Relaxed structures: P6/mmm ZrB2(10-11) on P21/c HfO2(11-1)

6 cells of ZrB2(10-11) on 2 of HfO2(11-1), with [01-1-1] along [101]; the film is strained by +3.6% and −1.1% in the plane and +0.0% along its normal. The learned potential PET-MAD placed the film on the substrate, for up to three pairs of terminations. DFT then relaxed up to 6 Å on each side of the interface, with the rest of the substrate held and the rest of the film rigid, and the same atoms of each slab alone.

The interface (72 B, 48 Hf, 96 O and 36 Zr atoms), relaxed in r2SCAN+rVV10:
252
Lattice="6.7011 0 0 -0.268 13.0119 0 0 0 44.8" pbc="T T F"
O 4.355 2.137 6.906
O 0.871 8.643 6.906
O 1.393 1.304 7.352
O 4.61 7.81 7.352
O 6.086 4.485 7.451
O 2.601 10.991 7.451
Hf 6.097 2.254 7.801
Hf 2.613 8.76 7.801
O 5.948 0.157 7.856
O 2.463 6.662 7.856
O 3.078 4.288 8.014
O 6.294 10.794 8.014
Hf 4.458 5.872 8.075
Hf 0.974 12.378 8.075
Hf 2.988 2.244 8.337
Hf 6.205 8.75 8.337
Hf 1.156 5.16 8.362
Hf 4.373 11.666 8.362
O 3.2 0.106 8.86
O 6.416 6.612 8.86
O 1.008 3.191 9.064
O 4.224 9.697 9.064
O 4.912 2.403 9.396
O 1.428 8.909 9.396
O 4.22 6.134 10.037
O 0.735 12.64 10.037
O 1.455 5.437 10.419
O 4.672 11.943 10.419
O 2.738 2.02 10.636
O 5.955 8.526 10.636
Hf 6.169 6.36 10.96
Hf 2.684 12.866 10.96
O 5.993 4.32 11.116
O 2.509 10.826 11.116
Hf 1.229 3.392 11.2
Hf 4.445 9.898 11.2
Hf 4.686 2.76 11.389
Hf 1.202 9.266 11.389
O 6.627 1.845 11.503
O 3.143 8.351 11.503
Hf 2.943 6.339 11.666
Hf 6.16 12.845 11.666
O 3.189 4.167 11.965
O 6.406 10.673 11.965
O 4.451 0.744 12.174
O 0.967 7.249 12.174
O 4.879 6.458 12.544
O 1.394 12.964 12.544
O 1.018 3.814 13.213
O 4.235 10.32 13.213
O 4.93 3.023 13.584
O 1.446 9.529 13.584
O 2.709 6.116 13.793
O 5.926 12.622 13.793
Hf 2.956 3.932 14.102
Hf 6.173 10.438 14.102
O 2.761 1.908 14.243
O 5.977 8.414 14.243
Hf 4.698 1.02 14.362
Hf 1.214 7.525 14.362
Hf 1.467 0.35 14.534
Hf 4.683 6.856 14.534
O -0.08 5.967 14.653
O 3.136 12.473 14.653
Hf 6.426 3.943 14.794
Hf 2.941 10.449 14.794
O -0.029 1.759 15.103
O 3.188 8.265 15.103
O 4.452 4.853 15.312
O 0.967 11.358 15.312
O 1.662 4.062 15.682
O 4.879 10.568 15.682
O 4.503 1.417 16.352
O 1.018 7.923 16.352
O 1.714 0.626 16.722
O 4.93 7.132 16.722
O 6.194 3.72 16.931
O 2.709 10.225 16.931
Hf 6.441 1.535 17.241
Hf 2.956 8.041 17.241
O 2.761 6.017 17.381
O 5.977 12.523 17.381
Hf 4.698 5.129 17.5
Hf 1.214 11.635 17.5
Hf 1.467 4.459 17.672
Hf 4.683 10.965 17.672
O 3.404 3.57 17.792
O -0.08 10.076 17.792
Hf 3.209 1.546 17.932
Hf 6.426 8.052 17.932
O -0.029 5.868 18.242
O 3.188 12.374 18.242
O 1.235 2.456 18.45
O 4.452 8.962 18.45
O 5.147 1.665 18.821
O 1.662 8.171 18.821
O 4.503 5.526 19.49
O 1.018 12.032 19.49
O 4.922 11.257 19.845
O 1.732 4.724 19.886
O 2.982 1.328 20.068
O 6.202 7.83 20.077
Hf 6.432 5.64 20.425
Hf 2.952 12.165 20.375
O 2.734 10.143 20.485
O 6.263 3.631 20.617
Hf 4.683 9.248 20.602
Hf 1.507 2.738 20.662
Hf 4.986 2.015 20.817
Hf 1.461 8.588 20.781
O 0.205 1.166 20.894
O 3.386 7.694 20.873
Hf 3.273 5.677 21.105
Hf 6.394 12.163 21.079
O 3.532 3.456 21.381
O -0.05 9.998 21.366
O 4.706 0.054 21.615
O 1.281 6.526 21.599
O 5.149 5.96 22.029
O 1.659 12.317 21.957
O 4.45 9.732 22.544
O 1.394 2.982 22.695
O 1.552 8.707 22.899
O 5.304 2.28 23.058
O 6.112 11.981 23.224
O 3.027 5.273 23.267
Hf 3.386 3.176 23.475
Hf 6.391 9.709 23.496
O 3.113 1.178 23.725
Hf 1.566 6.763 23.667
O 0.202 5.195 23.759
Hf 1.409 12.686 23.906
Hf 4.993 0.321 24.013
O 3.458 7.599 24.059
Hf 3.093 9.676 24.113
Hf 4.953 6.147 24.192
Hf 0.129 3.281 24.257
O 6.459 7.661 24.331
O 1.262 10.669 24.292
O 3.316 11.875 24.533
O 0.32 1.104 24.605
O 4.82 4.018 24.8
O 5.012 9.843 24.93
O 2.204 3.415 25.223
B 2.135 2.763 26.54
B 4.576 0.689 26.617
B 2.214 9.282 26.626
B 0.03 5.012 26.716
B 4.381 7.036 26.651
B -0.062 11.496 26.717
Zr 0.375 0.913 26.814
Zr 0.248 7.442 26.82
Zr 2.474 11.763 26.811
Zr 4.854 3.155 26.889
Zr 2.512 5.29 26.908
Zr 4.729 9.599 26.904
B 2.97 1.283 27.12
B 0.61 3.436 27.224
B 2.868 7.767 27.184
B 0.644 9.993 27.24
B 5.068 12.162 27.237
B 5.169 5.647 27.272
B 2.157 0.461 28.641
B 6.559 2.624 28.686
B 4.308 4.796 28.686
B 2.017 6.971 28.681
B 6.476 9.136 28.68
B 4.187 11.308 28.674
Zr 4.74 0.802 29.046
Zr 2.453 2.975 29.015
Zr 0.185 5.141 29.098
Zr 4.622 7.288 29.075
Zr 2.332 9.475 29.063
Zr 0.074 11.657 29.105
B 0.611 1.142 29.381
B 5.02 3.304 29.397
B 2.752 5.477 29.38
B 0.489 7.649 29.39
B 4.923 9.826 29.413
B 2.636 11.992 29.367
B 6.51 0.342 30.862
B 4.223 2.505 30.856
B 1.955 4.668 30.859
B 6.378 6.847 30.867
B 4.106 9.016 30.866
B 1.829 11.186 30.86
Zr 2.377 0.682 31.201
Zr 0.105 2.837 31.215
Zr 4.522 5.007 31.226
Zr 2.25 7.178 31.219
Zr -0.022 9.344 31.221
Zr 4.389 11.522 31.222
B 4.967 1.023 31.574
B 2.689 3.192 31.574
B 0.41 5.361 31.574
B 4.833 7.529 31.574
B 2.555 9.698 31.574
B 0.276 11.867 31.574
B 4.15 0.208 33.023
B 1.871 2.377 33.023
B 6.294 4.546 33.023
B 4.016 6.714 33.023
B 1.737 8.883 33.023
B 6.16 11.052 33.023
Zr 0.041 0.565 33.376
Zr 4.464 2.734 33.376
Zr 2.185 4.903 33.376
Zr -0.093 7.071 33.376
Zr 4.33 9.24 33.376
Zr 2.051 11.409 33.376
B 2.613 0.902 33.731
B 0.334 3.071 33.731
B 4.757 5.239 33.731
B 2.479 7.408 33.731
B 0.2 9.577 33.731
B 4.623 11.745 33.731
B 1.807 0.101 35.199
B 6.23 2.27 35.199
B 3.951 4.439 35.199
B 1.673 6.607 35.199
B 6.096 8.776 35.199
B 3.817 10.945 35.199
Zr 4.384 0.443 35.508
Zr 2.106 2.611 35.508
Zr 6.528 4.78 35.508
Zr 4.25 6.949 35.508
Zr 1.972 9.117 35.508
Zr 6.394 11.286 35.508
B 0.264 0.787 35.903
B 4.687 2.955 35.903
B 2.408 5.124 35.903
B 0.13 7.293 35.903
B 4.553 9.461 35.903
B 2.275 11.63 35.903
B 3.846 2.126 37.453
B 1.567 4.294 37.453
B 5.99 6.463 37.453
B 3.712 8.632 37.453
B 1.433 10.8 37.453
B 5.856 12.969 37.453
Zr 2.014 0.306 37.675
Zr 6.437 2.474 37.675
Zr 4.158 4.643 37.675
Zr 1.88 6.812 37.675
Zr 6.303 8.98 37.675
Zr 4.024 11.149 37.675
B 4.55 0.603 37.92
B 2.272 2.772 37.92
B -0.006 4.94 37.92
B 4.416 7.109 37.92
B 2.138 9.278 37.92
B -0.14 11.446 37.92

The strained slab of P6/mmm ZrB2(10-11) alone (72 B and 36 Zr atoms), relaxed in r2SCAN+rVV10:
108
Lattice="6.7011 0 0 -0.268 13.0119 0 0 0 25.6" pbc="T T F"
B 4.627 0.742 7.17
B 2.348 2.911 7.17
B 0.07 5.08 7.17
B 4.493 7.248 7.17
B 2.214 9.417 7.17
B -0.064 11.586 7.17
Zr 0.422 1.009 7.393
Zr 4.844 3.177 7.393
Zr 2.566 5.346 7.393
Zr 0.288 7.515 7.393
Zr 4.71 9.683 7.393
Zr 2.432 11.852 7.393
B 3.039 1.378 7.669
B 0.76 3.547 7.669
B 5.183 5.715 7.669
B 2.905 7.884 7.669
B 0.626 10.053 7.669
B 5.049 12.221 7.669
B 2.176 0.526 9.169
B 6.599 2.695 9.17
B 4.32 4.863 9.17
B 2.042 7.032 9.169
B 6.465 9.2 9.17
B 4.186 11.369 9.169
Zr 4.755 0.864 9.589
Zr 2.477 3.033 9.589
Zr 0.199 5.202 9.589
Zr 4.621 7.37 9.589
Zr 2.343 9.539 9.589
Zr 0.065 11.707 9.589
B 0.626 1.205 9.881
B 5.049 3.374 9.881
B 2.77 5.542 9.881
B 0.492 7.711 9.881
B 4.915 9.88 9.881
B 2.636 12.048 9.881
B 6.519 0.399 11.367
B 4.241 2.567 11.367
B 1.962 4.736 11.367
B 6.385 6.904 11.367
B 4.107 9.073 11.367
B 1.828 11.242 11.367
Zr 2.387 0.732 11.719
Zr 0.108 2.901 11.719
Zr 4.531 5.07 11.719
Zr 2.253 7.238 11.719
Zr -0.026 9.407 11.719
Zr 4.397 11.576 11.719
B 4.973 1.083 12.077
B 2.695 3.251 12.077
B 0.416 5.42 12.077
B 4.839 7.589 12.077
B 2.561 9.757 12.077
B 0.282 11.926 12.077
B 4.155 0.268 13.526
B 1.877 2.436 13.526
B 6.3 4.605 13.526
B 4.021 6.774 13.526
B 1.743 8.942 13.526
B 6.166 11.111 13.526
Zr 0.047 0.625 13.878
Zr 4.47 2.793 13.878
Zr 2.191 4.962 13.878
Zr -0.087 7.131 13.878
Zr 4.335 9.299 13.878
Zr 2.057 11.468 13.878
B 2.618 0.961 14.234
B 0.34 3.13 14.234
B 4.763 5.299 14.234
B 2.484 7.467 14.234
B 0.206 9.636 14.234
B 4.629 11.805 14.234
B 1.813 0.161 15.701
B 6.236 2.329 15.701
B 3.957 4.498 15.701
B 1.679 6.667 15.701
B 6.102 8.835 15.701
B 3.823 11.004 15.701
Zr 4.39 0.502 16.011
Zr 2.111 2.671 16.011
Zr 6.534 4.84 16.011
Zr 4.256 7.008 16.011
Zr 1.977 9.177 16.011
Zr 6.4 11.345 16.011
B 0.27 0.846 16.406
B 4.693 3.015 16.406
B 2.414 5.183 16.406
B 0.136 7.352 16.406
B 4.559 9.521 16.406
B 2.28 11.689 16.406
B 6.13 0.016 17.956
B 3.852 2.185 17.956
B 1.573 4.354 17.956
B 5.996 6.522 17.956
B 3.717 8.691 17.956
B 1.439 10.859 17.956
Zr 2.02 0.365 18.177
Zr 6.442 2.534 18.177
Zr 4.164 4.702 18.177
Zr 1.886 6.871 18.177
Zr 6.308 9.04 18.177
Zr 4.03 11.208 18.177
B 4.556 0.662 18.423
B 2.278 2.831 18.423
B -0.001 5 18.423
B 4.422 7.168 18.423
B 2.144 9.337 18.423
B -0.135 11.506 18.423
